Relaxed crystal structures

Hf4Ru3Rh (Im-3m), relaxed in r2SCAN:
{"group": "Im-3m", "cell": {"a": 6.47}, "sites": [["Rh", "2a", 0, 0, 0], ["Ru", "6b", 0, 0.5, 0.5], ["Hf", "8c", 0.25, 0.25, 0.25]]}

Hf2TaSi2 (P4/mbm), relaxed in PBEsol:
{"group": "P4/mbm", "cell": {"a": 6.769, "c": 3.668}, "sites": [["Ta", "2a", 0, 0, 0], ["Hf", "4h", 0.1751, 0.6751, 0.5], ["Si", "4g", 0.3743, 0.8743, 0]]}

Hf2W3Al (R-3m), relaxed in r2SCAN:
{"group": "R-3m", "cell": {"a": 5.273, "c": 13.317}, "sites": [["Hf", "6c", 0, 0, 0.3767], ["Al", "3a", 0, 0, 0], ["W", "9d", 0.5, 0, 0.5]]}

Hf2W3Al (P-43m), relaxed in r2SCAN:
{"group": "P-43m", "cell": {"a": 7.562}, "sites": [["Hf", "1a", 0, 0, 0], ["Hf", "3c", 0, 0.5, 0.5], ["Hf", "4e", 0.2436, 0.2436, 0.2436], ["Al", "4e", 0.6248, 0.6248, 0.6248], ["W", "12i", 0.1269, 0.1269, 0.6245]]}

Hf2TaW3 (R-3m), relaxed in r2SCAN:
{"group": "R-3m", "cell": {"a": 5.367, "c": 13.386}, "sites": [["Hf", "6c", 0, 0, 0.3757], ["Ta", "3a", 0, 0, 0], ["W", "9d", 0.5, 0, 0.5]]}

Hf2TaW3 (P63/mmc), relaxed in r2SCAN:
{"group": "P6_3/mmc", "cell": {"a": 5.392, "c": 8.863}, "sites": [["Hf", "4f", "1/3", "2/3", 0.0624], ["Ta", "2a", 0, 0, 0], ["W", "6h", 0.8296, 0.6592, 0.25]]}

Hf2TaW3 (P-3m1), relaxed in r2SCAN:
{"group": "P-3m1", "cell": {"a": 4.643, "c": 5.706}, "sites": [["Ta", "1a", 0, 0, 0], ["Hf", "2d", "1/3", "2/3", 0.6626], ["W", "1b", 0, 0, 0.5], ["W", "2d", "1/3", "2/3", 0.1538]]}
